Relaxed structures from a DFT study of these cases:
- an O vacancy near the interface of amorphous Al2O3 on amorphous InGaZn4O7
- an O vacancy with added 2 H near the interface of amorphous Al2O3 on amorphous InGaZn4O7

They can include metastable forms and reference structures, such as a clean host or a free molecule. Learned potentials proposed many of the starting structures, and made any amorphous part.

A periodic cell (Al52Ga11H2In11O154Zn44, charge +2), relaxed in r2SCAN:
274
Lattice="11 0 0 0 11 0 0 0 25.5228" pbc="T T T"
Al 3.596 1.314 0.03
Zn 3.553 4.355 0.046
O 5.545 3.951 0.135
Zn 0.534 1.322 0.172
Zn 2.355 6.852 0.18
Al 10.626 4.586 0.296
O 8.516 7.606 0.3
Zn 10.537 7.889 0.403
Zn 5.085 8.628 0.371
Ga 6.639 0.457 0.494
In 7.308 5.669 0.459
O 6.986 9.673 0.588
O 3.2 8.775 0.733
Zn 8.586 2.309 1.354
O 2.943 5.587 1.422
O 6 7.114 1.466
O 3.928 1.856 1.686
O 10.4 1.618 1.823
O 7.698 4.058 1.956
O 6.856 1.401 2.077
O 10.735 4.536 2.111
O 0.801 7.643 2.103
In 7.714 8.384 2.141
In 5.615 3.181 2.284
Zn 4.38 6.512 2.41
Zn 1.297 5.765 2.543
Zn 2.357 8.901 2.531
Zn 10.763 10.966 2.793
O 9.477 9.491 2.87
Ga 3.011 0.935 3.041
O 1.659 10.648 2.996
Zn 0.345 2.813 3.141
O 4.721 4.83 3.318
O 8.772 6.834 3.414
In 8.957 4.655 3.51
Zn 10.527 7.918 3.54
O 3.693 7.902 3.628
O 6.887 9.598 3.59
Zn 6.248 0.632 3.777
O 2.132 2.43 3.771
O 4.374 10.94 3.764
O 5.401 2.463 4.376
O 1.837 5.497 4.439
Zn 5.156 9.011 4.383
Ga 8.584 10.177 4.436
O 10.239 3.43 4.694
In 3.315 3.848 4.729
O 10.265 0.175 4.787
Zn 5.601 5.7 4.814
O 7.441 4.86 4.983
Zn 2.466 7.347 5.109
O 0.672 8.277 5.051
Ga 8.079 6.789 5.218
O 7.632 0.536 5.271
O 6.325 7.334 5.441
Zn 0.916 10.268 5.417
Zn 4.339 0.612 5.632
O 8.704 8.72 5.685
In 0.349 4.902 5.848
Zn 9.466 1.591 5.926
O 9.664 6.186 5.981
O 2.49 0.301 6.083
In 6.468 3.223 6.134
O 4.646 4.594 6.13
O 5.136 9.814 6.165
H 8.087 8.952 6.401
O 1.854 3.621 6.636
O 3.342 7.793 6.774
Zn 6.651 10.921 6.909
O 5.412 1.522 7.03
Zn 1.599 1.681 6.995
In 10.64 7.958 6.988
O 8.208 2.444 7.149
Zn 5.417 8.177 7.166
Zn 2.96 9.687 7.339
H 9.099 5.239 7.389
O 0.902 9.62 7.401
O 10.769 1.545 7.544
O 0.844 6.194 7.537
Zn 4.757 5.128 7.992
O 6.373 4.114 8.242
O 9.094 4.948 8.333
Zn 2.568 6.894 8.268
O 6.946 9.667 8.347
Zn 9.798 2.961 8.48
Ga 2.031 3.893 8.506
O 5.646 6.814 8.487
Zn 4.271 1.228 8.581
Zn 0.16 10.92 8.628
Zn 7.034 2.379 8.776
O 2.606 2.166 8.859
O 3.99 10.323 8.875
Zn 7.299 5.646 8.986
In 8.667 8.568 8.957
O 3.2 5.138 9.145
Zn 10.662 5.809 9.116
O 0.443 3.976 9.454
O 9.633 10.298 9.717
O 5.751 1.444 9.898
O 2.514 7.761 9.934
O 8.672 2.268 10.045
Zn 5.88 10.267 10.008
O 1.296 0.01 10.219
O 7.684 7.123 10.255
Zn 5.637 7.388 10.343
O 10.608 7.102 10.478
In 2.984 9.685 10.657
Ga 8.692 0.507 10.788
In 2.185 1.755 10.973
Zn 3.565 5.142 11.214
Ga 1.272 7.328 11.195
O 4.922 8.934 11.227
O 6.614 3.905 11.341
Ga 5.413 2.444 11.395
Ga 8.382 3.501 11.431
Zn 0.471 4.416 11.442
Zn 10.897 10.066 11.399
O 7.255 10.596 11.357
O 3.748 3.22 11.507
O 9.571 4.852 11.657
Zn 8.995 7.075 11.721
O 3.571 0.391 11.789
O 5.037 6.216 11.87
O 9.935 0.572 12.117
O 1.801 5.755 12.075
O 1.308 8.926 12.084
O 0.82 2.702 12.227
O 9.439 8.773 12.619
Zn 6.469 5.328 12.785
O 8.44 2.521 13.006
Zn 4.79 7.9 12.951
Zn 7.772 9.7 12.989
O 5.642 1.639 13.139
Ga 10.261 2.029 13.211
Al 4.152 0.524 13.419
O 8.063 6.28 13.5
Zn 9.73 5.339 13.686
Zn 0.037 8.641 13.678
O 3.06 7.528 13.841
Al 2.052 6.066 14.024
Zn 4.333 3.257 14.061
O 0.234 6.689 14.144
O 6.42 8.369 14.051
Ga 7.06 2.374 14.207
Zn 1.654 2.652 14.171
O 2.756 4.411 14.223
O 3.248 1.625 14.345
O 10.477 3.744 14.339
O 6.215 4.087 14.319
O 4.263 9.958 14.298
O 0.244 1.266 14.494
O 7.221 10.709 14.593
Al 7.624 7.328 14.915
Al 2.887 8.906 14.923
O 1.267 9.626 14.856
Al 5.824 9.772 15.228
Al 0.381 10.981 15.597
O 7.79 1.891 15.821
O 9.12 7.798 15.783
O 1.796 6.014 15.926
Al 8.136 0.182 16.004
Al 5.898 4.795 16.042
O 4.34 5.702 15.979
Al 0.15 6.733 15.991
O 9.712 10.406 15.951
O 4.614 3.253 16.139
Al 10.742 3.767 16.071
Al 2.96 4.442 16.125
O 1.481 3.255 16.231
O 6.831 6.389 16.152
O 5.327 0.153 16.532
O 10.102 5.412 16.534
O 3.207 8.396 16.572
O 6.418 8.906 16.663
O 7.378 4.17 16.982
O 0.34 8.187 17.048
Al 9.735 8.947 16.963
O 0.874 0.522 17.115
Al 4.832 1.78 17.085
O 9.841 2.875 17.228
Al 3.519 6.503 17.382
Al 1.602 1.998 17.515
Al 7.942 2.552 17.549
Al 8.568 5.358 17.512
O 7.727 0.001 17.738
Al 6.428 7.452 17.75
Al 1.929 8.643 17.801
O 3.274 1.529 17.907
O 3.052 4.735 17.897
Al 6.071 10.238 17.956
O 6.152 2.325 18.203
O 5.038 6.534 18.393
O 7.791 6.598 18.52
O 2.419 7.189 18.605
O 9.464 9.412 18.658
O 2.216 10.015 18.828
O 1.085 2.937 18.913
O 5.952 8.805 19.036
O 8.78 1.895 19.091
Al 10.193 3.062 19.085
O 9.17 4.568 19.073
Al 8.925 0.128 19.235
Al 3.307 0.341 19.225
O 5.065 0.113 19.306
Al 2.486 4.181 19.443
Al 5.712 3.09 19.71
O 6.436 4.684 20.039
O 1.114 5.277 20.049
Al 5.175 5.926 20.046
O 3.905 3.093 20.068
Al 8.166 5.609 20.116
O 0.704 8.391 20.14
Al 9.979 8.494 20.058
O 10.656 0.224 20.259
Al 1.991 6.948 20.302
Al 1.171 10.124 20.397
O 9.302 6.986 20.454
Al 5.003 8.647 20.526
O 3.552 5.573 20.609
O 7.738 10.789 20.558
Al 6.081 0.327 20.831
O 2.428 0.419 20.777
O 10.509 3.004 20.938
O 3.276 8.336 20.949
O 5.858 2.046 21.134
O 5.828 7.165 21.156
Al 0.554 4.335 21.399
O 5.281 9.966 21.647
Al 10.723 1.4 21.662
O 9.492 9.162 21.656
Al 4.187 2.594 21.802
O 2.163 3.74 22.043
O 8.357 5.507 21.989
O 1.797 6.617 22.114
Al 8.999 7.258 22.178
Al 8.368 10.448 22.234
O 0.938 10.039 22.352
O 9.225 1.079 22.535
Al 3.255 5.328 22.471
Al 2.326 0.296 22.569
Al 2.93 8.072 22.707
O 3.931 1.13 22.778
O 4.652 4.046 22.76
O 1.043 1.592 22.946
O 6.813 0.292 23.002
O 10.777 4.785 22.951
Al 5.923 7.225 23.023
O 7.62 7.861 23.046
O 4.163 6.832 23.133
Al 8.945 4.527 23.28
O 10.393 7.465 23.282
O 7.523 3.336 23.356
Al 10.586 9.287 23.354
Al 5.05 10.548 23.371
Al 7.878 1.623 23.531
O 3.24 9.828 23.481
Al 0.775 6.337 23.621
Al 1.627 3.246 23.765
Al 5.987 4.153 23.887
O 8.925 9.885 23.919
O 2.275 5.092 24.087
O 6.438 5.828 24.075
O 5.742 8.835 24.089
O 1.887 7.864 24.181
Al 7.684 8.812 24.581
O 3.01 2.72 24.759
Al 2.094 9.546 24.988
O 5.032 0.377 25.091
O 0.381 3.163 25.111
O 9.02 4.721 25.066
O 0.267 9.527 25.076
O 8.004 1.439 25.257
O 0.334 6.136 25.414
O 2.151 0.291 25.516

A periodic cell (Al52Ga11H2In11O154Zn44, charge +2), relaxed in r2SCAN:
274
Lattice="11 0 0 0 11 0 0 0 25.5228" pbc="T T T"
Al 3.598 1.314 0.005
Zn 3.542 4.353 0.049
O 5.533 3.955 0.126
Zn 2.359 6.84 0.148
Zn 0.535 1.321 0.172
Al 10.624 4.588 0.284
O 8.511 7.604 0.294
Zn 10.534 7.889 0.411
Zn 5.079 8.629 0.356
Ga 6.637 0.452 0.488
In 7.309 5.676 0.451
O 6.985 9.669 0.576
O 3.192 8.768 0.723
Zn 8.579 2.301 1.345
O 2.912 5.59 1.417
O 5.983 7.116 1.457
O 3.92 1.853 1.665
O 10.39 1.61 1.815
O 7.691 4.057 1.932
O 6.85 1.394 2.068
O 10.723 4.532 2.103
O 0.766 7.648 2.125
In 7.702 8.382 2.135
In 5.613 3.188 2.262
Zn 4.353 6.527 2.391
Zn 1.272 5.774 2.544
Zn 2.328 8.903 2.513
Zn 10.754 10.957 2.801
O 9.458 9.492 2.879
O 1.652 10.666 2.911
Ga 2.996 0.943 3.015
Zn 0.328 2.808 3.13
O 4.678 4.833 3.279
O 8.741 6.829 3.399
In 8.947 4.651 3.488
O 3.655 7.903 3.629
Zn 10.493 7.909 3.566
O 6.858 9.606 3.568
Zn 6.21 0.664 3.785
O 2.114 2.426 3.769
O 4.34 10.955 3.787
O 5.425 2.499 4.327
Zn 5.145 8.999 4.352
Ga 8.548 10.177 4.426
O 1.774 5.498 4.458
O 10.209 3.408 4.683
In 3.272 3.867 4.703
O 10.237 0.173 4.795
Zn 5.582 5.682 4.758
O 7.42 4.854 4.947
Zn 2.419 7.351 5.101
O 0.626 8.284 5.088
Ga 8.046 6.745 5.212
O 7.606 0.538 5.261
O 6.294 7.311 5.416
Zn 0.817 10.245 5.508
Zn 4.246 0.509 5.665
O 8.65 8.719 5.685
Zn 9.446 1.611 5.902
In 0.28 4.877 5.877
O 9.66 6.211 5.939
O 2.401 0.242 6.139
In 6.434 3.218 6.108
O 4.593 4.625 6.088
O 5.136 9.761 6.152
H 7.963 8.934 6.337
O 1.811 3.623 6.659
O 3.258 7.773 6.803
Zn 6.611 10.934 6.88
O 5.347 1.504 6.958
Zn 1.583 1.682 7.04
In 10.531 7.918 6.999
O 8.199 2.467 7.116
Zn 5.318 8.114 7.117
Zn 2.844 9.649 7.415
O 0.799 9.563 7.495
O 10.743 1.527 7.571
O 0.705 6.147 7.632
Zn 4.745 5.158 7.942
O 6.315 4.082 8.152
Zn 2.452 6.862 8.283
O 6.898 9.805 8.398
Zn 9.738 2.891 8.511
Ga 2.055 3.896 8.52
O 5.695 6.816 8.471
Zn 4.297 1.235 8.563
Zn 0.098 10.926 8.695
Zn 7.067 2.402 8.771
O 2.636 2.169 8.856
In 8.516 8.639 8.939
O 3.938 10.343 8.86
Zn 7.285 5.599 8.976
O 3.217 5.168 9.133
Zn 10.503 5.604 9.117
O 8.905 4.582 9.245
O 0.541 3.944 9.552
O 9.641 10.225 9.83
O 5.769 1.46 9.882
O 2.509 7.798 9.919
H 10.768 7.933 9.874
O 8.658 2.134 10.071
Zn 5.844 10.316 10.059
O 1.269 0.055 10.272
O 7.682 7.178 10.284
Zn 5.65 7.412 10.333
O 10.764 7.121 10.407
In 2.973 9.73 10.652
Ga 8.66 0.468 10.881
In 2.232 1.796 10.972
Ga 8.524 3.735 11.122
Zn 3.638 5.138 11.185
O 4.887 8.935 11.215
O 6.689 3.986 11.254
Ga 1.45 7.319 11.308
Ga 5.513 2.512 11.363
O 7.229 10.528 11.406
O 3.815 3.239 11.502
Zn 0.542 4.408 11.516
Zn 10.926 10.142 11.513
O 3.613 0.413 11.764
O 9.709 5.039 11.768
Zn 8.914 7.048 11.784
O 5.063 6.237 11.865
O 1.876 5.741 12.118
O 1.323 8.937 12.106
O 0.833 2.672 12.243
O 9.843 0.515 12.279
O 9.469 8.707 12.632
Zn 6.505 5.326 12.757
O 8.505 2.735 12.859
Zn 4.811 7.913 12.95
Zn 7.81 9.656 13.021
O 5.723 1.68 13.092
Ga 10.239 2.08 13.217
Al 4.233 0.55 13.382
O 8.055 6.274 13.553
Zn 0.036 8.612 13.728
Zn 9.734 5.346 13.766
O 3.074 7.544 13.843
Zn 4.369 3.272 14.037
Ga 7.172 2.468 14.102
Al 2.108 6.065 14.096
O 6.411 8.352 14.067
Zn 1.677 2.628 14.193
O 0.294 6.682 14.203
O 3.303 1.639 14.3
O 6.225 4.111 14.303
O 2.772 4.4 14.255
O 4.29 9.98 14.272
O 10.52 3.76 14.374
O 0.238 1.299 14.502
O 7.234 10.677 14.589
O 1.279 9.652 14.836
Al 7.612 7.332 14.949
Al 2.904 8.947 14.907
Al 5.833 9.771 15.234
Al 0.389 -0.001 15.585
O 7.845 1.914 15.736
O 9.112 7.805 15.795
O 9.729 10.408 15.929
Al 8.161 0.202 15.96
Al 5.923 4.79 16.039
O 4.365 5.69 15.985
O 1.864 6.024 15.99
Al 0.211 6.719 16.043
O 4.629 3.247 16.132
Al 10.776 3.759 16.098
Al 3.016 4.396 16.153
O 6.842 6.383 16.185
O 1.513 3.244 16.256
O 5.338 0.147 16.526
O 10.139 5.412 16.567
O 3.222 8.433 16.554
O 6.437 8.905 16.668
O 7.411 4.157 16.962
O 0.356 8.206 17.044
Al 9.746 8.958 16.954
O 0.892 0.511 17.111
Al 4.844 1.771 17.074
O 9.863 2.857 17.235
Al 3.508 6.489 17.371
Al 1.612 1.984 17.536
Al 7.963 2.53 17.52
Al 8.575 5.362 17.515
O 7.749 0.045 17.701
Al 6.431 7.457 17.763
Al 1.953 8.668 17.789
O 3.29 1.525 17.907
O 3.09 4.716 17.92
Al 6.1 10.249 17.95
O 6.167 2.324 18.18
O 5.025 6.561 18.399
O 7.789 6.593 18.532
O 2.415 7.198 18.586
O 9.464 9.422 18.648
O 2.237 10.024 18.834
O 1.094 2.928 18.93
O 5.981 8.819 19.039
O 8.78 1.905 19.096
Al 10.195 3.065 19.092
O 9.18 4.572 19.073
Al 8.94 0.14 19.226
Al 3.331 0.346 19.234
O 5.09 0.123 19.302
Al 2.501 4.176 19.464
Al 5.728 3.079 19.695
O 6.436 4.679 20.024
O 1.114 5.284 20.032
Al 5.173 5.919 20.036
Al 9.983 8.5 20.049
O 3.92 3.073 20.073
Al 8.17 5.611 20.113
O 0.709 8.401 20.133
O 10.668 0.234 20.252
Al 1.988 6.954 20.286
O 9.316 6.987 20.448
Al 1.181 10.131 20.395
Al 5.012 8.64 20.514
O 7.753 10.788 20.544
O 3.552 5.56 20.601
Al 6.099 0.321 20.833
O 2.442 0.42 20.781
O 10.504 3.014 20.942
O 3.283 8.328 20.934
O 5.885 2.043 21.127
O 5.83 7.156 21.147
Al 0.547 4.354 21.39
O 9.499 9.164 21.648
O 5.286 9.959 21.636
Al 10.728 1.409 21.657
Al 4.224 2.582 21.799
O 2.149 3.758 22.033
O 8.353 5.512 21.98
O 1.795 6.619 22.101
Al 9.002 7.263 22.169
Al 8.379 10.45 22.225
O 0.939 10.046 22.354
O 9.229 1.081 22.529
Al 3.251 5.325 22.462
Al 2.331 0.3 22.572
Al 2.933 8.069 22.692
O 3.945 1.126 22.777
O 4.654 4.043 22.753
O 1.049 1.6 22.935
O 10.77 4.797 22.945
O 6.817 0.289 22.981
Al 5.924 7.223 23.012
O 7.62 7.863 23.034
O 4.163 6.829 23.123
O 7.52 3.338 23.35
Al 8.94 4.532 23.272
O 10.39 7.469 23.277
Al 10.589 9.288 23.353
Al 5.053 10.538 23.36
Al 7.877 1.624 23.519
O 3.247 9.821 23.466
Al 0.77 6.342 23.61
Al 1.626 3.249 23.753
Al 5.984 4.156 23.883
O 8.927 9.886 23.912
O 2.274 5.099 24.081
O 6.439 5.83 24.068
O 5.743 8.832 24.078
O 1.884 7.866 24.164
Al 7.686 8.811 24.571
O 3.013 2.726 24.742
Al 2.092 9.543 24.973
O 5.034 0.369 25.08
O 0.383 3.164 25.104
O 9.019 4.725 25.055
O 0.266 9.521 25.077
O 7.997 1.436 25.244
O 0.333 6.14 25.409
O 2.15 0.295 25.465

A periodic cell (Al52Ga11H2In11O154Zn44, charge +2), relaxed in r2SCAN:
274
Lattice="11 0 0 0 11 0 0 0 25.5228" pbc="T T T"
Al 3.599 1.32 0.02
Zn 0.532 1.341 0.13
O 5.553 3.952 0.138
Zn 3.568 4.356 0.071
Zn 2.362 6.825 0.131
Al 10.625 4.604 0.319
O 8.508 7.637 0.261
Zn 5.046 8.618 0.332
Ga 6.644 0.483 0.479
In 7.34 5.72 0.51
Zn 10.522 7.898 0.472
O 6.988 9.706 0.546
O 3.163 8.778 0.737
Zn 8.59 2.339 1.352
O 2.929 5.599 1.419
O 5.943 7.157 1.407
O 3.943 1.837 1.683
O 10.403 1.598 1.781
O 7.739 4.068 1.993
O 6.867 1.388 2.072
O 10.745 4.517 2.136
In 7.675 8.449 2.101
In 5.68 3.187 2.248
O 0.725 7.611 2.185
Zn 4.373 6.534 2.397
Zn 2.286 8.848 2.519
Zn 1.298 5.749 2.555
Zn 10.659 10.913 2.688
O 9.488 9.406 2.877
Ga 3.025 0.928 3.017
O 1.632 10.647 3.003
Zn 0.316 2.759 3.141
O 4.733 4.821 3.241
O 8.448 6.807 3.205
In 8.985 4.722 3.588
O 3.674 7.923 3.612
O 6.881 9.657 3.587
Zn 10.447 7.775 3.664
Zn 6.248 0.666 3.816
O 2.122 2.379 3.799
O 4.337 10.977 3.875
O 5.515 2.529 4.325
O 1.898 5.447 4.436
Zn 5.2 8.973 4.351
Ga 8.608 10.07 4.509
O 10.269 0.164 4.737
O 10.208 3.312 4.707
In 3.362 3.811 4.657
Zn 5.67 5.61 4.724
O 0.809 8.405 5.045
Zn 1.033 10.349 5.007
O 7.511 4.944 5.131
Ga 8.035 6.928 5.09
Zn 2.49 7.307 5.079
O 9.966 6.245 5.154
O 7.686 0.518 5.268
O 6.207 7.327 5.298
O 8.799 8.586 5.629
Zn 4.178 0.367 5.77
In 0.364 4.804 5.786
Zn 9.448 1.587 5.874
In 6.446 3.214 6.15
O 4.618 4.613 6.074
O 5.193 9.698 6.209
O 2.322 0.07 6.262
O 1.815 3.525 6.658
In 10.573 7.963 6.744
O 3.221 7.692 6.834
Zn 6.627 10.9 6.776
O 5.315 1.466 6.943
Zn 5.226 7.951 6.992
Zn 1.532 1.599 7.06
O 8.197 2.436 7.159
O 0.564 6.125 7.497
Zn 2.709 9.525 7.542
O 10.705 1.4 7.598
Zn 4.689 5.142 7.932
O 0.795 9.135 8.014
O 6.248 4.049 8.197
Zn 2.3 6.833 8.296
Zn 9.745 2.83 8.529
Ga 2.028 3.812 8.51
O 5.677 6.806 8.458
O 7.093 10.147 8.535
Zn 4.285 1.182 8.556
Zn 0.062 10.807 8.704
Zn 7.053 2.399 8.802
H 7.854 10.676 8.832
O 2.605 2.096 8.875
In 8.574 8.433 8.858
O 3.931 10.289 8.888
Zn 7.223 5.573 8.993
Zn 10.433 5.605 9.045
O 3.142 5.13 9.094
O 8.854 4.568 9.245
O 0.472 3.925 9.485
H 0.138 7.917 9.483
O 9.491 10.225 9.798
O 5.731 1.474 9.908
O 2.668 7.66 9.988
O 8.646 2.135 10.103
O 10.859 7.226 10.135
O 1.229 0.011 10.3
O 7.612 7.174 10.304
Zn 5.552 7.41 10.311
Zn 5.745 10.422 10.27
In 2.93 9.676 10.666
Ga 8.649 0.496 10.967
In 2.212 1.747 10.991
Ga 8.51 3.769 11.113
Zn 3.582 5.151 11.163
O 6.673 4.006 11.268
Ga 1.414 7.278 11.252
O 4.88 8.938 11.256
Ga 5.476 2.555 11.372
O 3.769 3.245 11.476
Zn 0.501 4.397 11.455
Zn 10.845 10.05 11.455
O 7.19 10.621 11.525
O 9.694 5.109 11.737
O 3.629 0.38 11.753
Zn 8.825 7.06 11.8
O 5.02 6.23 11.865
O 1.814 5.721 12.116
O 1.286 8.886 12.068
O 0.804 2.679 12.216
O 9.873 0.485 12.309
O 9.463 8.699 12.601
O 8.509 2.743 12.847
Zn 6.468 5.343 12.769
Zn 4.798 7.896 12.972
O 5.698 1.717 13.103
Zn 7.804 9.642 13.059
Ga 10.238 2.081 13.215
Al 4.222 0.553 13.382
O 8.034 6.28 13.567
Zn 0.041 8.612 13.713
Zn 9.736 5.372 13.753
O 3.055 7.55 13.849
Ga 7.171 2.49 14.1
Zn 4.362 3.269 14.063
Al 2.085 6.07 14.091
O 6.399 8.356 14.082
Zn 1.659 2.67 14.184
O 0.278 6.697 14.212
O 3.264 1.646 14.265
O 6.223 4.128 14.315
O 2.772 4.415 14.254
O 4.281 9.992 14.286
O 10.519 3.787 14.365
O 0.227 1.338 14.525
O 7.225 10.68 14.61
O 1.272 9.67 14.811
Al 2.893 8.954 14.912
Al 7.598 7.339 14.969
Al 5.819 9.785 15.255
Al 0.389 0.014 15.578
O 7.843 1.93 15.733
O 9.1 7.827 15.797
O 9.729 10.426 15.929
Al 8.161 0.22 15.966
O 4.36 5.699 15.997
O 1.852 6.026 15.989
O 4.617 3.25 16.136
Al 10.766 3.771 16.095
Al 5.918 4.8 16.052
Al 0.205 6.728 16.053
Al 3.002 4.413 16.159
O 6.832 6.393 16.204
O 1.505 3.258 16.258
O 5.33 0.161 16.54
O 10.128 5.425 16.572
O 3.208 8.445 16.559
O 6.426 8.916 16.684
O 7.407 4.168 16.97
O 0.354 8.221 17.043
Al 9.743 8.976 16.954
O 0.907 0.511 17.103
Al 4.841 1.784 17.093
O 9.859 2.868 17.237
Al 3.508 6.499 17.387
Al 1.608 1.993 17.535
Al 7.963 2.541 17.527
Al 8.57 5.372 17.529
O 7.747 0.064 17.706
Al 6.427 7.472 17.783
Al 1.947 8.682 17.802
O 3.285 1.542 17.921
O 3.085 4.728 17.928
Al 6.097 10.265 17.966
O 6.165 2.342 18.19
O 5.022 6.573 18.413
O 7.786 6.605 18.544
O 2.41 7.209 18.595
O 9.463 9.437 18.649
O 2.239 10.038 18.846
O 1.091 2.938 18.929
O 8.781 1.919 19.102
Al 10.197 3.078 19.1
O 9.177 4.582 19.083
O 5.976 8.834 19.054
Al 8.942 0.155 19.235
Al 3.328 0.363 19.249
O 5.089 0.146 19.312
Al 2.497 4.184 19.471
Al 5.727 3.095 19.707
O 6.436 4.694 20.035
O 1.114 5.292 20.041
Al 9.983 8.511 20.05
O 3.919 3.09 20.087
Al 8.171 5.623 20.127
Al 5.17 5.932 20.052
O 0.709 8.415 20.136
O 10.668 0.25 20.257
Al 1.988 6.963 20.298
Al 1.178 10.144 20.407
O 9.324 6.995 20.45
Al 5.008 8.655 20.53
O 7.749 10.804 20.546
O 3.549 5.575 20.615
Al 6.099 0.341 20.849
O 2.433 0.436 20.792
O 10.515 3.028 20.949
O 3.278 8.342 20.947
O 5.887 2.064 21.14
O 5.822 7.17 21.161
Al 0.547 4.372 21.406
O 9.496 9.179 21.643
O 5.274 9.982 21.642
Al 10.732 1.423 21.668
Al 4.229 2.606 21.818
O 8.349 5.538 21.994
O 2.15 3.774 22.052
O 1.791 6.629 22.112
Al 8.998 7.29 22.168
Al 8.382 10.466 22.226
O 0.93 10.065 22.366
O 9.228 1.101 22.526
Al 3.251 5.341 22.48
Al 2.33 0.315 22.582
Al 2.928 8.084 22.704
O 3.94 1.146 22.785
O 4.661 4.065 22.776
O 6.817 0.31 22.98
O 1.048 1.613 22.961
O 10.764 4.821 22.954
Al 5.925 7.236 23.028
O 7.61 7.902 23.017
O 4.16 6.845 23.14
Al 8.936 4.567 23.297
O 10.383 7.488 23.279
O 7.527 3.365 23.353
Al 10.587 9.3 23.373
Al 5.05 10.555 23.369
Al 7.879 1.649 23.518
O 3.237 9.841 23.48
Al 0.754 6.362 23.62
Al 1.631 3.275 23.773
Al 6.001 4.186 23.905
O 8.932 9.911 23.908
O 2.278 5.117 24.099
O 6.456 5.858 24.101
O 5.73 8.853 24.072
O 1.873 7.884 24.169
Al 7.689 8.832 24.563
O 3.008 2.736 24.769
Al 2.08 9.553 24.989
O 5.035 0.391 25.078
O 0.381 3.192 25.109
O 9.02 4.741 25.085
O 0.258 9.53 25.105
O 8.004 1.472 25.243
O 0.329 6.157 25.424
O 2.149 0.302 25.507
